Relaxed structures from a DFT study of the Σ3 (55-1)/(117)[1-10] asymmetric tilt grain boundary in diamond-cubic Si

They can include metastable forms and reference structures, such as a clean host or a free molecule. Learned potentials proposed many of the starting structures, and made any amorphous part.

One form of the boundary (Si164), relaxed in r2SCAN:
164
Lattice="7.6993 0 -0.0013 -1.9248 13.746 0.0036 0.0052 1.2286 31.3967" pbc="T T T"
Si 0.003 7.537 0.163
Si 3.847 7.547 0.173
Si 5.776 11.648 0.763
Si 1.923 11.651 0.76
Si 0 12.993 0.921
Si 3.85 12.991 0.9
Si -0.001 3.178 1.326
Si 3.851 3.178 1.328
Si 1.925 4.501 1.437
Si 5.774 4.502 1.436
Si 0.003 8.644 2.257
Si 3.847 8.661 2.272
Si 1.914 10.019 2.473
Si 5.785 10.014 2.474
Si 1.925 0.37 2.998
Si 5.774 0.364 2.975
Si -0.002 1.701 3.164
Si 3.851 1.702 3.166
Si 1.926 5.543 3.509
Si 5.772 5.556 3.5
Si 0.002 7.063 3.989
Si 3.848 7.067 3.993
Si 1.905 11.2 4.547
Si 5.793 11.201 4.546
Si 3.849 12.513 4.694
Si 0 12.584 4.777
Si -0.01 2.791 5.271
Si 3.858 2.791 5.272
Si 1.924 4.117 5.378
Si 5.774 4.135 5.365
Si 1.921 7.59 5.498
Si 5.777 7.601 5.489
Si 1.918 9.721 6.382
Si 5.779 9.726 6.383
Si 3.849 13.581 6.794
Si 0 13.684 6.919
Si 1.924 5.818 7.032
Si 5.775 5.832 7.019
Si -0.054 1.252 7.058
Si 3.902 1.252 7.059
Si -0.001 9.901 7.707
Si 3.848 9.874 7.693
Si -0.007 6.013 8.356
Si 3.856 6.005 8.356
Si 0 12.048 8.641
Si 3.848 12.022 8.6
Si 4.538 2.199 9.16
Si 7.01 2.203 9.159
Si -0.002 8.179 9.323
Si 3.85 8.168 9.322
Si 1.94 12.26 9.948
Si 5.759 12.263 9.945
Si -0.051 4.339 10.014
Si 3.9 4.335 10.016
Si 1.925 8.435 10.652
Si 5.772 8.446 10.657
Si 3.917 0.664 10.871
Si 7.632 0.666 10.866
Si 1.924 4.572 11.325
Si 5.775 4.687 11.407
Si 1.928 10.594 11.614
Si 5.771 10.602 11.614
Si 1.923 0.947 12.123
Si 5.776 0.879 12.28
Si 1.923 6.757 12.306
Si 5.774 6.829 12.37
Si 0.001 10.866 12.94
Si 3.848 10.855 12.95
Si 1.922 3.06 13.136
Si 5.777 3.073 13.131
Si 0.017 7.072 13.677
Si 3.831 7.063 13.676
Si 0 13.042 13.847
Si 3.849 12.991 13.946
Si -0.009 3.339 14.471
Si 3.858 3.327 14.462
Si 0.01 9.23 14.64
Si 3.839 9.218 14.639
Si 1.907 13.284 15.229
Si 5.792 13.283 15.228
Si 0.002 5.495 15.429
Si 3.847 5.476 15.415
Si 1.927 9.506 15.981
Si 5.772 9.487 15.967
Si -0.018 1.699 16.168
Si 3.868 1.698 16.168
Si 1.935 5.764 16.757
Si 5.765 5.753 16.756
Si 5.783 11.643 16.926
Si 1.916 11.655 16.934
Si 5.774 1.94 17.55
Si 1.925 1.991 17.45
Si 1.943 7.919 17.721
Si 5.757 7.91 17.719
Si -0.002 11.909 18.265
Si 3.852 11.922 18.261
Si 1.926 4.127 18.446
Si 5.774 4.117 18.457
Si 0 8.154 19.026
Si 3.851 8.225 19.091
Si -0.002 14.103 19.116
Si 3.851 14.035 19.274
Si 0.004 4.38 19.783
Si 3.847 4.388 19.782
Si 0 10.295 19.99
Si 3.851 10.41 20.071
Si -1.858 14.316 20.531
Si 1.858 14.318 20.526
Si 0.002 6.536 20.739
Si 3.849 6.547 20.744
Si 3.835 2.722 21.449
Si 1.875 10.647 21.381
Si 5.826 10.643 21.382
Si 0.015 2.719 21.452
Si 1.925 6.814 22.075
Si 5.777 6.803 22.073
Si -1.236 12.78 22.238
Si 1.236 12.783 22.236
Si 5.774 2.934 22.755
Si 1.926 2.96 22.796
Si 1.919 8.977 23.041
Si 5.781 8.969 23.04
Si 1.926 5.108 23.703
Si 5.776 5.081 23.689
Si 1.872 13.73 24.338
Si 5.828 13.73 24.339
Si -0.001 9.15 24.378
Si 3.851 9.164 24.364
Si 5.775 1.298 24.477
Si 1.925 1.402 24.603
Si -0.005 5.256 25.013
Si 3.856 5.261 25.014
Si -0.002 7.381 25.907
Si 3.853 7.392 25.898
Si 0 10.847 26.032
Si 3.851 10.866 26.018
Si 1.916 12.191 26.124
Si 5.785 12.192 26.125
Si 5.775 2.398 26.62
Si 1.925 2.469 26.702
Si 3.869 3.782 26.849
Si -0.019 3.782 26.851
Si 1.927 7.915 27.403
Si 5.772 7.919 27.408
Si 0.002 9.426 27.897
Si 3.849 9.439 27.887
Si 1.923 13.28 28.231
Si 5.777 13.281 28.232
Si 0.001 14.618 28.421
Si 3.849 14.612 28.399
Si -0.011 4.968 28.922
Si 3.86 4.963 28.923
Si 1.928 6.321 29.125
Si 5.771 6.338 29.139
Si 0 10.48 29.96
Si 3.85 10.482 29.959
Si 1.924 11.804 30.069
Si 5.776 11.805 30.07
Si 1.924 1.991 30.496
Si 5.775 1.989 30.475
Si -0.002 3.334 30.634
Si 3.851 3.332 30.637
Si 1.927 7.435 31.223
Si 5.772 7.445 31.233

One form of the boundary (Si164), relaxed in r2SCAN:
164
Lattice="7.6993 0 0.0002 -1.9248 13.746 0.0008 3.0805 1.1912 31.4865" pbc="T T T"
Si 2.928 1.979 0.238
Si 6.764 1.965 0.242
Si 0.994 3.29 0.44
Si 4.86 3.325 0.435
Si 2.877 7.424 1.037
Si 6.733 7.424 1.043
Si 4.798 8.786 1.213
Si 0.946 8.786 1.272
Si -0.991 12.844 1.869
Si 2.854 12.841 1.877
Si 2.851 0.447 2.039
Si 6.7 0.441 2.053
Si 0.994 4.361 2.508
Si 4.872 4.415 2.529
Si 2.927 5.69 2.61
Si 6.841 5.748 2.684
Si 4.804 9.877 3.298
Si 0.967 9.881 3.393
Si -0.997 11.227 3.599
Si 2.871 11.232 3.613
Si 2.761 1.548 4.136
Si 6.612 1.558 4.153
Si 4.688 2.897 4.334
Si 0.844 2.898 4.35
Si 3.057 6.753 4.637
Si 5.057 8.048 4.721
Si 7.015 6.814 4.758
Si 1.302 8.228 5.034
Si 2.718 12.369 5.714
Si 6.512 12.366 5.69
Si 0.773 13.685 5.858
Si 4.618 13.767 5.937
Si 4.641 4.002 6.439
Si 0.814 4.018 6.455
Si 2.742 5.376 6.539
Si 6.572 5.355 6.561
Si 5.207 8.776 6.878
Si 2.719 8.827 6.951
Si 6.231 10.819 7.457
Si 2.485 10.99 7.628
Si 2.653 1.026 7.956
Si 6.496 1.138 8.085
Si 0.784 2.445 8.214
Si 4.523 2.467 8.236
Si 6.207 7.032 8.188
Si 2.48 6.966 8.298
Si 0.475 11.023 8.815
Si 4.422 11.171 8.927
Si 0.485 7.221 9.501
Si 4.379 7.14 9.648
Si 0.565 13.186 9.742
Si 4.466 13.296 9.856
Si 1.314 3.392 10.338
Si 3.788 3.394 10.34
Si 0.579 9.366 10.494
Si 4.438 9.375 10.503
Si 2.483 13.443 11.105
Si 6.401 13.482 11.147
Si 0.589 5.528 11.165
Si 4.363 5.497 11.289
Si 2.508 9.635 11.829
Si 6.361 9.63 11.839
Si 4.359 1.847 12.041
Si 8.365 1.878 12.072
Si 6.355 5.753 12.539
Si 2.454 5.865 12.604
Si 2.516 11.79 12.784
Si 6.376 11.794 12.795
Si 6.345 2.139 13.305
Si 2.526 2.083 13.475
Si 6.358 7.948 13.497
Si 2.497 8.013 13.545
Si 0.598 12.054 14.126
Si 4.441 12.054 14.118
Si 2.48 4.262 14.344
Si 6.34 4.251 14.342
Si 4.44 8.249 14.857
Si 0.568 8.258 14.866
Si 4.408 14.23 15.025
Si 0.601 14.187 15.131
Si 4.407 4.533 15.672
Si 8.267 4.522 15.677
Si 0.589 10.417 15.81
Si 4.449 10.406 15.814
Si 8.255 0.752 16.356
Si 4.448 0.71 16.461
Si 4.416 6.69 16.629
Si 8.288 6.681 16.62
Si 2.515 10.688 17.144
Si 6.376 10.677 17.143
Si 4.415 2.886 17.369
Si 8.258 2.885 17.361
Si 6.359 6.926 17.941
Si 2.498 6.991 17.989
Si 6.33 12.856 18.011
Si 2.511 12.8 18.181
Si 2.48 3.145 18.691
Si 6.34 3.149 18.702
Si 6.402 9.074 18.882
Si 2.501 9.187 18.947
Si 0.491 13.062 19.414
Si 4.497 13.092 19.446
Si 2.495 5.31 19.647
Si 6.348 5.304 19.657
Si 4.493 9.442 20.197
Si 2.455 1.458 20.339
Si 8.267 9.411 20.321
Si 6.373 1.497 20.381
Si 4.418 5.564 20.983
Si 8.277 5.574 20.992
Si 5.068 11.545 21.146
Si 7.542 11.547 21.149
Si 4.39 1.643 21.63
Si 8.291 1.753 21.744
Si 4.477 7.799 21.838
Si 8.371 7.718 21.985
Si 4.434 3.769 22.56
Si 8.381 3.916 22.671
Si 6.376 7.974 23.188
Si 4.333 12.473 23.25
Si 2.649 7.907 23.299
Si 8.071 12.494 23.272
Si 2.36 13.801 23.401
Si 6.203 13.914 23.53
Si 6.371 3.949 23.859
Si 2.624 4.12 24.029
Si 6.137 6.112 24.535
Si 3.649 6.163 24.608
Si 2.284 9.584 24.926
Si 6.114 9.564 24.948
Si 4.215 10.938 25.047
Si 8.042 10.922 25.032
Si 4.238 1.172 25.55
Si 8.083 1.254 25.629
Si 2.344 2.573 25.796
Si 6.138 2.57 25.773
Si 7.554 6.711 26.453
Si 1.841 8.125 26.729
Si 3.799 6.891 26.766
Si 5.799 8.186 26.849
Si 8.012 12.042 27.136
Si 4.167 12.042 27.153
Si 2.244 13.381 27.333
Si 6.095 13.391 27.351
Si 5.985 3.707 27.874
Si 9.853 3.712 27.887
Si 7.889 5.058 28.093
Si 4.052 5.062 28.189
Si 2.015 9.191 28.802
Si 5.929 9.249 28.876
Si 3.983 10.524 28.958
Si 7.862 10.578 28.978
Si 2.156 14.498 29.433
Si 6.004 14.493 29.447
Si 6.002 2.099 29.609
Si 9.847 2.095 29.617
Si 7.909 6.153 30.215
Si 4.058 6.153 30.273
Si 2.123 7.515 30.444
Si 5.979 7.516 30.449
Si 7.862 11.649 31.046
Si 3.996 11.614 31.051
Si 2.092 12.974 31.245
Si 5.928 12.961 31.248

One form of the boundary (Si166), relaxed in r2SCAN:
166
Lattice="7.6993 0 0.0001 -1.9248 13.746 0.0019 3.8441 6.4463 31.7717" pbc="T T T"
Si 2.894 0.682 0.061
Si 6.73 0.67 0.088
Si 4.811 4.733 0.502
Si 0.966 4.685 0.633
Si 2.87 6.041 0.815
Si 6.756 6.039 0.817
Si 4.818 10.156 1.425
Si 0.957 10.075 1.694
Si -0.948 11.488 1.673
Si 2.873 11.461 1.674
Si 2.886 1.757 2.141
Si 6.74 1.804 2.139
Si 4.803 3.108 2.236
Si 0.974 3.112 2.354
Si 2.859 7.114 2.915
Si 6.768 7.106 2.918
Si 4.817 8.4 2.962
Si 0.961 8.404 3.517
Si -1.002 12.646 3.721
Si 2.927 12.616 3.712
Si 0.979 13.934 3.894
Si 4.795 14.004 3.887
Si 0.969 4.218 4.417
Si 4.807 4.15 4.35
Si 2.932 5.497 4.591
Si 6.694 5.485 4.589
Si 4.817 9.453 4.989
Si 3.076 11.068 5.462
Si 6.546 11.083 5.461
Si 2.908 1.318 5.957
Si 6.721 1.347 5.984
Si 0.973 2.628 6.12
Si 4.806 2.695 6.18
Si 0.961 8.001 6.301
Si 6.754 6.649 6.618
Si 2.872 6.66 6.621
Si 0.963 11.236 6.598
Si 4.816 7.971 6.784
Si 4.808 11.572 6.958
Si 0.967 13.393 7.604
Si 4.809 13.656 7.84
Si 0.975 3.692 8.194
Si 0.961 9.553 8.169
Si 4.807 3.845 8.285
Si 2.813 5.145 8.433
Si 6.819 5.129 8.426
Si 4.811 9.694 8.391
Si 2.818 13.729 9.037
Si 6.806 13.689 9.027
Si 2.83 9.816 9.624
Si 6.791 9.802 9.625
Si 4.77 2.144 9.971
Si 8.705 2.089 9.955
Si 2.196 6.045 10.54
Si 7.434 6.039 10.525
Si 2.852 11.985 10.634
Si 6.77 11.964 10.633
Si 6.749 2.305 11.251
Si 2.873 2.367 11.328
Si 2.818 8.191 11.34
Si 6.801 8.177 11.337
Si 4.813 12.223 11.937
Si 0.958 12.262 12.005
Si 2.812 4.507 12.246
Si 6.803 4.466 12.183
Si 4.812 8.412 12.626
Si 0.957 8.52 12.755
Si 4.814 14.385 12.919
Si 0.957 14.42 12.965
Si 4.83 4.765 13.451
Si 8.63 4.709 13.629
Si 4.813 10.579 13.622
Si 0.958 10.652 13.723
Si 2.902 14.669 14.269
Si 6.719 14.67 14.286
Si 4.817 6.89 14.431
Si 8.649 6.905 14.487
Si 2.916 10.884 15.004
Si 6.704 10.887 15.014
Si 4.838 3.108 15.163
Si 6.706 16.814 15.282
Si 2.904 7.161 15.786
Si 6.712 7.165 15.801
Si 2.907 13.032 15.97
Si 6.715 13.036 15.985
Si 2.913 3.383 16.489
Si 4.781 17.088 16.608
Si 2.914 9.31 16.756
Si 6.703 9.312 16.766
Si 0.969 13.291 17.284
Si 4.802 13.307 17.34
Si 2.9 5.526 17.485
Si 6.717 5.527 17.501
Si 8.661 9.544 18.048
Si 4.806 9.618 18.149
Si 0.988 15.488 18.142
Si 4.789 15.431 18.32
Si 8.661 5.777 18.806
Si 4.805 5.812 18.852
Si 8.662 11.677 19.016
Si 4.807 11.785 19.145
Si 6.807 15.69 19.524
Si 2.816 15.73 19.588
Si 8.66 7.934 19.765
Si 4.805 7.974 19.834
Si 2.818 12.019 20.434
Si 6.801 12.006 20.431
Si 6.745 17.829 20.443
Si 2.87 17.892 20.52
Si 2.848 8.233 21.138
Si 6.767 8.211 21.137
Si 2.185 14.158 21.246
Si 7.423 14.151 21.231
Si 0.914 18.108 21.816
Si 4.849 18.053 21.799
Si 2.828 10.395 22.146
Si 6.789 10.38 22.146
Si 2.813 6.508 22.744
Si 6.801 6.468 22.734
Si 2.8 15.068 23.345
Si 6.805 15.052 23.338
Si 4.808 10.503 23.38
Si 4.812 16.352 23.486
Si 8.658 10.643 23.602
Si 8.643 16.505 23.577
Si 4.81 6.541 23.931
Si 8.651 6.804 24.167
Si 4.811 8.625 24.813
Si 4.803 12.226 24.987
Si 8.656 8.961 25.173
Si 2.865 13.548 25.153
Si 6.746 13.537 25.15
Si 8.658 12.196 25.47
Si 4.813 17.502 25.591
Si 8.646 17.569 25.651
Si 2.898 18.849 25.787
Si 6.711 18.879 25.814
Si 3.073 9.114 26.309
Si 6.543 9.129 26.309
Si 4.802 10.744 26.782
Si 2.925 14.712 27.182
Si 6.686 14.699 27.18
Si 4.812 16.046 27.42
Si 8.65 15.979 27.354
Si 4.823 6.193 27.884
Si 8.64 6.262 27.877
Si 6.692 7.581 28.059
Si 10.621 7.551 28.05
Si 8.658 11.793 28.254
Si 4.802 11.797 28.809
Si 2.851 13.09 28.853
Si 6.76 13.083 28.855
Si 8.645 17.085 29.417
Si 4.816 17.088 29.535
Si 2.879 18.393 29.632
Si 6.733 18.44 29.63
Si 6.746 8.736 30.097
Si 10.567 8.709 30.098
Si 8.662 10.122 30.077
Si 4.801 10.04 30.346
Si 2.863 14.158 30.953
Si 6.749 14.156 30.956
Si 8.653 15.512 31.137
Si 4.808 15.464 31.269
Si 2.888 19.527 31.682
Si 6.725 19.515 31.71
